Relaxed structures from a DFT study of Mo on Si's site at the Si core of the basal 90° Shockley partial in SiC (P63mc)

They can include metastable forms and reference structures, such as a clean host or a free molecule. Learned potentials proposed many of the starting structures, and made any amorphous part.

The defect in the dipole's cell (C448MoSi447, charge +2), relaxed in r2SCAN:
896
Lattice="19.5527 -20.1928 -1.5565 17.7566 20.1928 1.5522 0 0 12.3107" pbc="T T T"
Si 8.974 -2.386 -0.185
C 8.889 -5.505 -0.063
Si 30.426 -2.092 -0.062
C 17.583 -17.962 -0.014
Si 19.379 -17.339 -0.009
C 19.457 -15.447 -0.01
Si 15.946 -14.788 -0.011
Si 21.247 -14.823 -0.011
C 15.971 -12.902 -0.011
C 21.284 -12.92 -0.013
Si 14.207 -12.272 -0.012
Si 19.513 -12.287 -0.012
Si 24.853 -12.313 -0.02
C 14.204 -10.402 -0.012
C 19.519 -10.396 -0.011
C 24.865 -10.397 -0.014
Si 12.428 -9.789 -0.014
Si 17.741 -9.765 -0.011
Si 23.081 -9.761 -0.012
Si 28.433 -9.767 -0.016
C 12.41 -7.917 -0.019
C 17.718 -7.873 -0.01
C 23.072 -7.846 -0.009
C 28.442 -7.827 -0.009
Si 8.882 -7.353 -0.035
Si 14.168 -7.282 -0.012
Si 19.484 -7.243 -0.009
Si 24.85 -7.212 -0.011
Si 30.239 -7.215 -0.017
C 14.127 -5.406 -0.009
C 19.431 -5.352 -0.008
C 24.816 -5.29 -0.004
C 30.264 -5.284 -0.022
Si 10.643 -4.887 -0.019
Si 5.411 -4.813 -0.021
Si 15.869 -4.748 -0.006
Si 21.191 -4.71 -0.01
Si 26.599 -4.661 0.007
Si 32.095 -4.693 -0.014
C 10.652 -3.056 -0.009
C 5.492 -2.927 -0.019
C 15.77 -2.857 0.001
C 21.076 -2.812 -0.012
C 32.184 -2.782 -0.022
C 26.498 -2.704 0.03
Si 13.984 -2.254 0.003
Si 3.794 -2.238 0.011
Si 19.251 -2.197 -0.006
Si 24.57 -2.111 -0.005
C 13.783 -0.366 0.027
C 19.052 -0.313 -0.003
C 36.015 -0.302 -0.006
C 4.057 -0.345 0.071
Si 5.936 0.243 0.123
Si 11.988 0.229 0.071
Si 27.164 0.529 0.341
Si 9.405 0.204 1.201
C 8.072 -3.028 1.363
Si 25.07 0.536 1.414
C 8.968 2.096 1.413
C 20.235 -17.979 1.533
C 22.121 -15.465 1.529
C 16.808 -15.43 1.527
Si 23.922 -14.852 1.522
Si 18.589 -14.805 1.527
C 13.325 -12.883 1.528
C 18.623 -12.911 1.527
C 23.954 -12.938 1.521
Si 16.858 -12.279 1.527
Si 22.179 -12.297 1.526
C 11.548 -10.411 1.526
C 16.859 -10.398 1.527
C 22.19 -10.394 1.527
C 27.539 -10.407 1.523
Si 9.771 -9.806 1.524
Si 15.083 -9.775 1.527
Si 20.406 -9.764 1.528
Si 25.759 -9.761 1.525
C 9.764 -7.944 1.511
C 15.061 -7.893 1.526
C 20.388 -7.863 1.53
C 25.76 -7.829 1.53
Si 11.528 -7.324 1.526
Si 16.82 -7.257 1.529
Si 22.16 -7.231 1.53
Si 27.547 -7.203 1.534
C 6.257 -5.457 1.516
C 11.507 -5.464 1.529
C 16.769 -5.372 1.532
C 22.112 -5.333 1.532
C 27.552 -5.243 1.546
Si 8.03 -4.877 1.457
Si 13.239 -4.787 1.529
Si 18.519 -4.727 1.532
Si 23.876 -4.684 1.533
Si 29.401 -4.688 1.534
C 2.892 -2.871 1.541
C 13.165 -2.896 1.541
C 18.406 -2.833 1.534
C 23.759 -2.786 1.536
C 29.546 -2.768 1.535
Si 6.374 -2.358 1.526
Si 11.394 -2.311 1.526
Si 16.602 -2.216 1.541
Si 21.909 -2.174 1.534
Si 33.138 -2.17 1.526
C 21.689 -0.293 1.53
C 33.366 -0.278 1.501
Si 19.882 0.332 1.54
Si 35.177 0.342 1.525
Si 29.99 0.448 1.52
C 14.38 2.179 1.55
C 19.722 2.221 1.542
Si 5.185 2.796 1.544
Si 10.752 2.757 1.515
Si 16.15 2.823 1.546
Si 21.461 2.87 1.54
Si 31.88 2.912 1.543
C 5.25 4.698 1.535
C 10.688 4.661 1.531
C 16.066 4.713 1.542
C 21.395 4.75 1.545
C 31.925 4.786 1.543
Si 7.058 5.306 1.508
Si 12.469 5.315 1.539
Si 17.835 5.357 1.543
Si 28.426 5.462 1.547
C 7.078 7.231 1.527
C 12.443 7.228 1.54
C 17.797 7.251 1.543
C 23.118 7.281 1.547
C 28.426 7.321 1.543
Si 10.655 7.851 1.537
Si 16.012 7.87 1.543
Si 21.34 7.888 1.544
Si 26.65 7.918 1.548
C 10.658 9.774 1.542
C 16.007 9.765 1.544
C 21.329 9.764 1.542
C 26.643 9.775 1.538
Si 14.231 10.4 1.544
Si 19.558 10.396 1.543
Si 24.867 10.384 1.54
C 24.866 12.249 1.535
C 14.253 12.31 1.547
C 19.573 12.287 1.544
Si 16.045 12.928 1.546
Si 21.349 12.898 1.542
C 16.099 14.824 1.549
C 21.391 14.78 1.543
Si 17.898 15.449 1.549
Mo 27.655 -2.118 1.601
C 11.154 -0.421 1.592
C 1.348 -0.316 1.551
C 16.389 -0.331 1.558
Si 3.158 0.303 1.568
Si 14.565 0.285 1.583
C 3.356 2.195 1.551
C 30.098 2.307 1.557
C 24.913 2.38 1.551
Si 26.66 2.992 1.6
C 26.667 4.84 1.572
Si 23.143 5.406 1.551
C 18.01 17.346 1.555
Si 16.268 17.996 1.551
C 28.208 -0.234 1.741
C 6.746 -0.523 1.758
C 8.277 -0.527 2.471
Si 8.808 -2.358 2.905
Si 8.882 -7.34 3.045
C 8.878 -5.481 3.02
Si 10.616 -4.831 3.049
C 24.404 -0.237 3.006
C 30.825 -0.241 3.021
Si 7.943 2.718 2.971
C 7.955 4.643 3.026
C 17.579 -17.962 3.067
Si 19.374 -17.338 3.07
C 19.454 -15.447 3.067
Si 15.953 -14.779 3.067
Si 21.245 -14.822 3.066
C 15.976 -12.897 3.067
C 21.282 -12.92 3.065
Si 14.209 -12.274 3.068
Si 19.511 -12.287 3.066
Si 24.855 -12.315 3.058
C 14.206 -10.404 3.067
C 19.519 -10.396 3.067
C 24.866 -10.398 3.064
Si 12.431 -9.793 3.064
Si 17.74 -9.767 3.067
Si 23.082 -9.761 3.066
Si 28.433 -9.767 3.064
C 12.416 -7.927 3.059
C 17.717 -7.874 3.068
C 23.073 -7.846 3.068
C 28.442 -7.826 3.074
Si 14.17 -7.283 3.063
Si 19.483 -7.244 3.069
Si 24.851 -7.213 3.07
Si 30.239 -7.216 3.076
C 14.13 -5.407 3.064
C 19.429 -5.353 3.071
C 24.82 -5.291 3.071
C 30.266 -5.286 3.087
Si 5.411 -4.818 3.065
Si 15.869 -4.746 3.071
Si 21.188 -4.711 3.072
Si 26.605 -4.666 3.098
Si 32.101 -4.701 3.076
C 5.498 -2.941 3.073
C 10.574 -2.937 3.056
C 15.767 -2.853 3.078
C 21.07 -2.817 3.073
C 32.205 -2.801 3.083
C 26.513 -2.706 3.143
Si 3.789 -2.248 3.08
Si 13.975 -2.247 3.085
Si 19.248 -2.199 3.075
Si 24.607 -2.112 3.06
Si 30.464 -2.098 3.104
C 13.697 -0.365 3.14
C 3.975 -0.35 3.11
C 19.042 -0.315 3.073
C 36.005 -0.301 3.076
Si 5.769 0.24 3.146
Si 0.513 0.323 3.094
Si 17.239 0.313 3.086
Si 22.534 0.368 3.052
Si 32.589 0.372 3.053
C 6.07 2.132 3.067
C 11.661 2.121 3.086
C 17.068 2.205 3.082
C 22.352 2.248 3.081
C 32.716 2.259 3.077
C 27.528 2.367 3.146
Si 2.493 2.831 3.093
Si 13.451 2.783 3.09
Si 18.819 2.846 3.079
Si 24.065 2.933 3.101
Si 34.497 2.877 3.078
Si 29.283 3.008 3.092
C 13.376 4.682 3.08
C 18.739 4.731 3.081
C 24.03 4.798 3.1
C 29.299 4.849 3.083
Si 9.759 5.278 3.065
Si 15.155 5.335 3.082
Si 20.497 5.376 3.083
Si 25.78 5.446 3.106
Si 31.073 5.441 3.082
C 9.758 7.209 3.075
C 15.122 7.24 3.082
C 20.463 7.262 3.083
C 25.77 7.308 3.09
Si 7.978 7.859 3.069
Si 13.333 7.859 3.081
Si 18.682 7.879 3.082
Si 23.992 7.905 3.085
Si 29.31 7.922 3.082
C 13.332 9.768 3.083
C 18.672 9.765 3.082
C 23.983 9.768 3.08
Si 11.555 10.415 3.081
Si 16.9 10.399 3.083
Si 22.211 10.391 3.081
C 11.57 12.345 3.085
C 16.92 12.298 3.084
C 22.217 12.27 3.08
Si 13.372 12.948 3.084
Si 18.703 12.917 3.084
Si 23.991 12.868 3.073
C 18.756 14.808 3.087
C 13.415 14.854 3.085
Si 20.543 15.427 3.085
Si 15.232 15.466 3.087
C 15.337 17.367 3.089
Si 18.918 17.98 3.095
Si 11.818 0.22 3.187
Si 27.881 0.583 3.486
Si 8.34 0.213 4.293
C 8.058 -3.007 4.496
Si 30.007 0.544 4.493
C 8.796 2.082 4.503
C 20.234 -17.977 4.607
C 22.121 -15.463 4.603
C 16.805 -15.433 4.606
Si 23.921 -14.85 4.597
Si 18.587 -14.807 4.607
C 13.322 -12.89 4.607
C 18.623 -12.913 4.606
C 23.954 -12.937 4.597
Si 16.857 -12.28 4.607
Si 22.178 -12.297 4.602
C 11.549 -10.411 4.603
C 16.858 -10.398 4.607
C 22.19 -10.394 4.605
C 27.539 -10.408 4.599
Si 9.772 -9.808 4.598
Si 15.083 -9.773 4.605
Si 20.406 -9.763 4.606
Si 25.759 -9.76 4.604
C 9.764 -7.946 4.584
C 15.06 -7.891 4.604
C 20.39 -7.861 4.607
C 25.759 -7.83 4.608
Si 11.526 -7.322 4.589
Si 16.82 -7.256 4.607
Si 22.163 -7.228 4.609
Si 27.543 -7.193 4.617
C 6.258 -5.463 4.597
C 11.506 -5.459 4.582
C 16.767 -5.371 4.609
C 22.118 -5.327 4.609
C 27.535 -5.246 4.631
Si 8.021 -4.868 4.556
Si 13.245 -4.798 4.603
Si 18.518 -4.727 4.61
Si 23.888 -4.676 4.614
Si 29.343 -4.614 4.613
C 2.894 -2.866 4.621
C 13.18 -2.918 4.613
C 18.405 -2.834 4.614
C 23.787 -2.771 4.611
C 29.342 -2.626 4.605
Si 11.413 -2.364 4.626
Si 6.378 -2.299 4.609
Si 16.603 -2.216 4.617
Si 21.923 -2.171 4.608
Si 33.148 -2.173 4.619
C 1.363 -0.317 4.641
C 16.402 -0.331 4.624
C 21.688 -0.292 4.582
C 33.366 -0.281 4.609
Si 14.59 0.288 4.64
Si 19.88 0.331 4.603
Si 35.173 0.342 4.618
Si 25.108 0.395 4.605
C 3.37 2.189 4.635
C 14.396 2.181 4.623
C 19.717 2.221 4.617
C 24.957 2.283 4.632
C 30.137 2.386 4.622
Si 10.682 2.684 4.599
Si 5.205 2.782 4.628
Si 16.157 2.826 4.621
Si 21.455 2.869 4.618
Si 31.9 2.941 4.619
C 10.655 4.621 4.61
C 5.257 4.688 4.615
C 16.071 4.715 4.62
C 21.392 4.751 4.621
C 26.664 4.83 4.647
C 31.939 4.807 4.619
Si 7.065 5.293 4.588
Si 12.451 5.295 4.616
Si 17.838 5.358 4.62
Si 23.137 5.418 4.627
Si 28.426 5.452 4.633
C 7.08 7.223 4.604
C 12.435 7.217 4.618
C 17.799 7.252 4.621
C 23.115 7.289 4.624
C 28.426 7.314 4.623
Si 10.653 7.852 4.614
Si 16.013 7.87 4.62
Si 21.338 7.891 4.622
Si 26.651 7.916 4.626
C 10.658 9.775 4.619
C 16.007 9.766 4.621
C 21.327 9.766 4.62
C 26.643 9.773 4.616
Si 14.232 10.403 4.621
Si 19.557 10.396 4.621
Si 24.868 10.385 4.617
C 14.252 12.313 4.623
C 19.572 12.286 4.622
C 24.867 12.254 4.612
Si 16.045 12.929 4.623
Si 21.348 12.898 4.62
C 16.098 14.826 4.626
C 21.39 14.778 4.621
Si 17.898 15.451 4.626
C 18.009 17.35 4.633
Si 16.264 17.996 4.631
Si 27.395 -2.055 4.713
C 6.595 -0.403 4.688
Si 3.185 0.298 4.667
Si 26.662 2.978 4.68
C 11.023 -0.534 4.836
C 26.9 -0.235 4.803
C 9.482 -0.555 5.513
Si 8.974 -2.386 5.97
C 17.582 -17.964 6.142
Si 19.377 -17.34 6.146
C 19.456 -15.448 6.145
Si 15.943 -14.792 6.145
Si 21.246 -14.823 6.144
C 15.97 -12.904 6.144
C 21.284 -12.921 6.142
Si 14.207 -12.272 6.144
Si 19.513 -12.288 6.144
Si 24.853 -12.313 6.136
C 14.203 -10.402 6.143
C 19.52 -10.396 6.144
C 24.865 -10.398 6.141
Si 12.428 -9.789 6.141
Si 17.74 -9.765 6.144
Si 23.082 -9.759 6.144
Si 28.434 -9.767 6.14
C 12.41 -7.917 6.136
C 17.718 -7.873 6.145
C 23.074 -7.845 6.146
C 28.443 -7.832 6.147
Si 8.882 -7.353 6.12
Si 14.168 -7.282 6.143
Si 19.484 -7.243 6.146
Si 24.853 -7.204 6.148
Si 30.237 -7.211 6.14
C 8.889 -5.505 6.092
C 14.127 -5.406 6.146
C 19.431 -5.352 6.148
C 30.262 -5.287 6.135
Si 10.643 -4.887 6.136
Si 5.411 -4.813 6.134
Si 15.869 -4.748 6.149
Si 21.191 -4.709 6.148
Si 32.089 -4.693 6.145
C 10.652 -3.056 6.146
C 5.492 -2.927 6.136
C 21.075 -2.813 6.148
C 32.169 -2.784 6.14
Si 30.389 -2.111 6.138
C 24.236 -0.262 6.105
C 30.648 -0.22 6.085
Si 22.482 0.354 6.13
Si 32.515 0.378 6.13
C 11.688 2.122 6.142
Si 7.954 2.722 6.09
C 7.958 4.646 6.125
Si 9.76 5.281 6.144
Si 7.978 7.859 6.146
C 24.826 -5.286 6.153
Si 26.613 -4.627 6.193
C 15.769 -2.857 6.156
Si 13.983 -2.254 6.158
Si 3.794 -2.238 6.166
Si 19.252 -2.197 6.151
Si 24.628 -2.117 6.172
C 13.783 -0.366 6.183
C 4.057 -0.345 6.226
C 19.051 -0.312 6.153
C 36.015 -0.303 6.151
Si 11.988 0.229 6.226
Si 0.507 0.324 6.168
Si 17.233 0.313 6.166
C 6.101 2.141 6.183
C 17.065 2.204 6.163
C 22.344 2.246 6.152
C 32.7 2.258 6.156
C 27.515 2.353 6.227
Si 2.49 2.834 6.167
Si 13.463 2.795 6.153
Si 18.819 2.843 6.159
Si 24.059 2.938 6.156
Si 34.489 2.872 6.159
Si 29.268 2.954 6.181
C 13.381 4.689 6.155
C 18.74 4.729 6.16
C 24.028 4.801 6.159
C 29.294 4.819 6.169
Si 15.158 5.339 6.157
Si 20.497 5.375 6.161
Si 25.78 5.445 6.181
Si 31.065 5.429 6.161
C 9.759 7.212 6.152
C 15.123 7.241 6.158
C 20.463 7.262 6.161
C 25.769 7.308 6.167
Si 13.334 7.858 6.156
Si 18.682 7.879 6.16
Si 23.992 7.904 6.163
Si 29.311 7.923 6.16
C 13.334 9.766 6.158
C 18.672 9.765 6.16
C 23.983 9.768 6.157
Si 11.557 10.41 6.159
Si 16.899 10.398 6.16
Si 22.211 10.39 6.159
C 11.575 12.334 6.163
C 16.919 12.298 6.162
C 22.217 12.269 6.158
Si 13.374 12.945 6.165
Si 18.703 12.918 6.162
Si 23.991 12.866 6.153
C 13.421 14.848 6.168
C 18.756 14.809 6.164
Si 20.543 15.43 6.163
Si 15.234 15.464 6.167
C 15.344 17.364 6.171
Si 18.92 17.98 6.175
C 26.561 -2.689 6.256
Si 5.936 0.243 6.278
Si 27.169 0.546 6.542
Si 9.405 0.204 7.356
C 8.072 -3.028 7.518
Si 8.03 -4.877 7.612
Si 25.069 0.536 7.564
C 8.968 2.096 7.568
C 20.235 -17.979 7.688
C 22.121 -15.465 7.684
C 16.808 -15.431 7.682
Si 23.922 -14.852 7.677
Si 18.588 -14.806 7.682
C 13.326 -12.882 7.683
C 18.623 -12.912 7.682
C 23.954 -12.939 7.676
Si 16.858 -12.279 7.682
Si 22.179 -12.297 7.681
C 11.548 -10.411 7.682
C 16.859 -10.398 7.682
C 22.19 -10.394 7.682
C 27.539 -10.408 7.678
Si 9.771 -9.806 7.679
Si 15.083 -9.775 7.682
Si 20.406 -9.763 7.683
Si 25.759 -9.759 7.68
C 9.763 -7.944 7.666
C 15.061 -7.893 7.681
C 20.389 -7.862 7.685
C 25.761 -7.832 7.685
Si 11.527 -7.324 7.681
Si 16.82 -7.257 7.684
Si 22.162 -7.229 7.685
Si 27.547 -7.196 7.69
C 6.257 -5.457 7.671
C 11.507 -5.464 7.684
C 16.768 -5.372 7.687
C 22.114 -5.331 7.687
C 27.557 -5.27 7.702
Si 13.238 -4.787 7.685
Si 18.519 -4.727 7.687
Si 23.883 -4.68 7.689
Si 29.386 -4.661 7.689
C 2.892 -2.871 7.697
C 13.165 -2.896 7.697
C 18.405 -2.833 7.69
C 23.769 -2.784 7.691
C 29.457 -2.76 7.69
Si 6.374 -2.358 7.681
Si 11.394 -2.311 7.681
Si 16.601 -2.216 7.697
Si 21.925 -2.175 7.688
Si 33.129 -2.173 7.684
C 11.154 -0.421 7.747
C 1.348 -0.316 7.706
C 16.389 -0.331 7.714
C 21.69 -0.294 7.685
C 33.365 -0.281 7.658
Si 3.158 0.303 7.723
Si 14.565 0.285 7.738
Si 19.885 0.33 7.695
Si 35.172 0.34 7.681
Si 29.934 0.402 7.682
C 3.356 2.195 7.706
C 14.38 2.179 7.705
C 19.723 2.221 7.697
C 30.086 2.289 7.714
C 24.911 2.384 7.707
Si 5.185 2.796 7.699
Si 10.752 2.757 7.67
Si 16.15 2.823 7.701
Si 21.463 2.868 7.695
Si 31.864 2.9 7.7
C 5.25 4.698 7.691
C 10.688 4.661 7.686
C 16.066 4.713 7.698
C 21.395 4.749 7.7
C 26.665 4.846 7.729
C 31.922 4.78 7.698
Si 7.058 5.306 7.664
Si 12.469 5.315 7.694
Si 17.835 5.356 7.698
Si 23.144 5.406 7.706
Si 28.426 5.463 7.704
C 7.078 7.231 7.682
C 12.444 7.228 7.696
C 17.798 7.251 7.698
C 23.119 7.281 7.702
C 28.426 7.322 7.698
Si 10.655 7.851 7.693
Si 16.012 7.87 7.698
Si 21.34 7.888 7.7
Si 26.65 7.917 7.703
C 10.658 9.774 7.697
C 16.007 9.765 7.699
C 21.329 9.764 7.698
C 26.643 9.775 7.694
Si 14.231 10.4 7.699
Si 19.558 10.396 7.699
Si 24.866 10.384 7.695
C 24.865 12.249 7.69
C 14.252 12.309 7.702
C 19.573 12.286 7.7
Si 16.044 12.928 7.702
Si 21.349 12.898 7.697
C 16.099 14.824 7.705
C 21.391 14.78 7.698
Si 17.898 15.449 7.705
C 18.01 17.346 7.711
Si 16.267 17.995 7.71
Si 27.667 -2.095 7.763
Si 26.659 2.998 7.758
C 6.746 -0.523 7.913
C 28.161 -0.241 7.891
C 8.277 -0.527 8.627
Si 8.808 -2.358 9.061
Si 7.943 2.718 9.127
C 17.579 -17.962 9.22
Si 19.374 -17.338 9.224
C 19.455 -15.447 9.222
Si 15.954 -14.778 9.222
Si 21.245 -14.822 9.221
C 15.977 -12.896 9.222
C 21.283 -12.92 9.22
Si 14.209 -12.274 9.223
Si 19.512 -12.287 9.221
Si 24.855 -12.315 9.213
C 14.206 -10.404 9.222
C 19.519 -10.396 9.222
C 24.866 -10.399 9.219
Si 12.431 -9.793 9.22
Si 17.74 -9.766 9.222
Si 23.082 -9.76 9.221
Si 28.434 -9.766 9.219
C 12.416 -7.927 9.215
C 17.717 -7.874 9.223
C 23.074 -7.846 9.223
C 28.442 -7.831 9.228
Si 8.882 -7.34 9.201
Si 14.17 -7.283 9.218
Si 19.483 -7.244 9.223
Si 24.854 -7.206 9.222
Si 30.237 -7.211 9.23
C 8.878 -5.481 9.175
C 14.13 -5.407 9.22
C 19.429 -5.353 9.226
C 24.828 -5.289 9.224
C 30.263 -5.288 9.24
Si 5.411 -4.818 9.22
Si 10.616 -4.831 9.204
Si 15.869 -4.746 9.226
Si 21.189 -4.711 9.224
Si 32.094 -4.699 9.229
Si 26.615 -4.63 9.224
C 5.498 -2.941 9.228
C 10.574 -2.937 9.211
C 15.766 -2.853 9.233
C 21.069 -2.817 9.223
C 32.187 -2.801 9.234
C 26.568 -2.694 9.224
Si 3.789 -2.248 9.236
Si 13.974 -2.247 9.241
Si 19.25 -2.199 9.228
Si 24.669 -2.121 9.195
Si 30.425 -2.11 9.219
C 19.044 -0.315 9.228
C 36.005 -0.301 9.23
C 24.405 -0.241 9.154
C 30.823 -0.247 9.172
Si 0.512 0.323 9.249
Si 17.24 0.313 9.241
Si 22.542 0.363 9.203
Si 32.573 0.367 9.207
C 6.07 2.132 9.222
C 11.661 2.121 9.241
C 17.068 2.205 9.237
C 22.353 2.246 9.237
C 32.714 2.257 9.231
Si 2.493 2.831 9.248
Si 13.451 2.783 9.245
Si 18.82 2.846 9.234
Si 34.493 2.875 9.231
Si 29.28 3.007 9.246
C 7.955 4.643 9.181
C 13.376 4.682 9.236
C 18.74 4.731 9.236
C 29.301 4.852 9.238
Si 9.759 5.278 9.22
Si 15.155 5.335 9.237
Si 20.497 5.376 9.238
Si 31.073 5.441 9.237
C 9.758 7.209 9.23
C 15.122 7.24 9.237
C 20.463 7.262 9.238
C 25.77 7.308 9.247
Si 7.978 7.859 9.225
Si 13.333 7.859 9.237
Si 18.682 7.879 9.237
Si 23.993 7.905 9.241
Si 29.311 7.922 9.237
C 13.332 9.768 9.238
C 18.672 9.765 9.237
C 23.983 9.768 9.235
Si 11.555 10.416 9.237
Si 16.9 10.398 9.238
Si 22.211 10.391 9.236
C 11.569 12.345 9.241
C 16.92 12.297 9.24
C 22.217 12.269 9.235
Si 13.37 12.948 9.24
Si 18.703 12.917 9.239
Si 23.991 12.868 9.229
C 18.756 14.807 9.242
C 13.414 14.852 9.241
Si 20.543 15.427 9.24
Si 15.229 15.466 9.243
C 15.333 17.366 9.244
C 13.697 -0.365 9.295
C 3.975 -0.35 9.265
Si 5.769 0.24 9.301
Si 11.818 0.22 9.343
C 27.529 2.376 9.302
Si 24.065 2.933 9.256
C 24.03 4.799 9.256
Si 25.781 5.446 9.263
Si 18.919 17.979 9.25
Si 27.879 0.572 9.591
Si 8.34 0.213 10.448
Si 29.976 0.55 10.623
C 9.765 -7.946 10.739
Si 11.526 -7.322 10.745
C 11.506 -5.459 10.737
Si 8.021 -4.868 10.711
C 8.058 -3.007 10.651
C 23.787 -2.771 10.742
C 21.692 -0.293 10.737
Si 25.106 0.392 10.745
C 8.796 2.082 10.658
Si 7.065 5.293 10.743
C 20.234 -17.977 10.762
C 22.121 -15.463 10.759
C 16.807 -15.432 10.761
Si 23.922 -14.85 10.752
Si 18.589 -14.807 10.762
C 13.322 -12.889 10.762
C 18.624 -12.912 10.761
C 23.954 -12.937 10.752
Si 16.858 -12.278 10.762
Si 22.179 -12.297 10.757
C 11.549 -10.411 10.759
C 16.859 -10.397 10.762
C 22.19 -10.394 10.76
C 27.539 -10.408 10.755
Si 9.772 -9.807 10.754
Si 15.083 -9.773 10.76
Si 20.406 -9.763 10.761
Si 25.759 -9.76 10.757
C 15.06 -7.891 10.76
C 20.389 -7.861 10.762
C 25.759 -7.831 10.763
Si 16.82 -7.256 10.762
Si 22.163 -7.228 10.761
Si 27.543 -7.193 10.764
C 6.258 -5.463 10.752
C 16.768 -5.371 10.764
C 22.118 -5.327 10.763
C 27.534 -5.246 10.775
Si 13.245 -4.798 10.759
Si 18.518 -4.727 10.765
Si 23.888 -4.676 10.755
Si 29.342 -4.612 10.761
C 2.894 -2.866 10.776
C 13.18 -2.918 10.768
C 18.405 -2.834 10.768
C 29.339 -2.627 10.764
Si 11.413 -2.364 10.781
Si 6.378 -2.299 10.764
Si 16.603 -2.217 10.772
Si 21.924 -2.172 10.753
Si 33.148 -2.172 10.756
Si 27.385 -2.059 10.793
C 6.595 -0.403 10.843
C 1.363 -0.317 10.796
C 16.402 -0.331 10.779
C 33.366 -0.28 10.76
Si 3.185 0.298 10.822
Si 14.591 0.288 10.796
Si 19.882 0.331 10.758
Si 35.172 0.342 10.772
C 3.37 2.189 10.79
C 14.396 2.181 10.778
C 19.718 2.221 10.772
C 24.959 2.282 10.788
C 30.146 2.393 10.775
Si 10.682 2.684 10.754
Si 5.205 2.782 10.783
Si 16.157 2.826 10.776
Si 21.456 2.869 10.772
Si 31.9 2.944 10.77
Si 26.667 2.973 10.826
C 10.655 4.62 10.765
C 5.257 4.688 10.771
C 16.071 4.715 10.775
C 21.392 4.75 10.777
C 26.665 4.828 10.807
C 31.942 4.81 10.774
Si 12.452 5.295 10.771
Si 17.838 5.358 10.775
Si 23.137 5.418 10.782
Si 28.427 5.452 10.786
C 7.08 7.223 10.76
C 12.436 7.217 10.773
C 17.799 7.252 10.776
C 23.115 7.289 10.78
C 28.426 7.315 10.779
Si 10.653 7.852 10.77
Si 16.013 7.87 10.775
Si 21.338 7.891 10.777
Si 26.651 7.917 10.782
C 10.658 9.774 10.774
C 16.007 9.766 10.776
C 21.327 9.766 10.775
C 26.643 9.773 10.771
Si 14.231 10.403 10.776
Si 19.557 10.396 10.776
Si 24.868 10.385 10.772
C 14.252 12.312 10.778
C 19.572 12.286 10.778
C 24.867 12.254 10.767
Si 16.044 12.929 10.778
Si 21.348 12.898 10.775
C 16.098 14.825 10.78
C 21.39 14.778 10.777
Si 17.898 15.45 10.781
C 18.009 17.349 10.787
Si 16.264 17.995 10.784
C 26.888 -0.238 10.937
C 11.023 -0.534 10.991
C 9.482 -0.555 11.668
C 30.649 -0.207 12.236
Si 7.954 2.722 12.246
C 24.238 -0.259 12.261
Si 0.508 0.325 12.323
Si 17.233 0.313 12.321
Si 22.478 0.358 12.287
Si 32.523 0.384 12.278
C 6.101 2.141 12.339
C 11.688 2.122 12.297
C 17.065 2.204 12.318
C 22.344 2.247 12.308
C 32.705 2.262 12.31
Si 2.49 2.835 12.322
Si 13.463 2.795 12.308
Si 18.819 2.843 12.314
Si 24.061 2.937 12.309
Si 34.494 2.875 12.312
Si 29.279 2.958 12.324
C 7.958 4.646 12.281
C 13.381 4.689 12.311
C 18.739 4.729 12.315
C 24.028 4.8 12.315
C 29.294 4.82 12.324
Si 9.76 5.281 12.3
Si 15.158 5.339 12.312
Si 20.497 5.375 12.316
Si 25.78 5.444 12.336
Si 31.068 5.431 12.314
C 9.759 7.212 12.307
C 15.123 7.241 12.313
C 20.463 7.262 12.316
C 25.77 7.307 12.323
Si 7.978 7.859 12.302
Si 13.334 7.858 12.311
Si 18.682 7.879 12.315
Si 23.992 7.904 12.318
Si 29.31 7.923 12.315
C 13.334 9.766 12.313
C 18.672 9.765 12.315
C 23.984 9.768 12.312
Si 11.557 10.41 12.314
Si 16.899 10.398 12.316
Si 22.211 10.39 12.314
C 11.575 12.334 12.318
C 16.919 12.298 12.317
C 22.217 12.269 12.313
Si 13.374 12.945 12.319
Si 18.703 12.918 12.317
Si 23.991 12.866 12.308
C 13.421 14.848 12.322
C 18.756 14.809 12.319
Si 20.543 15.43 12.318
Si 15.234 15.464 12.32
C 15.344 17.364 12.323
Si 18.92 17.98 12.33
C 27.525 2.343 12.386
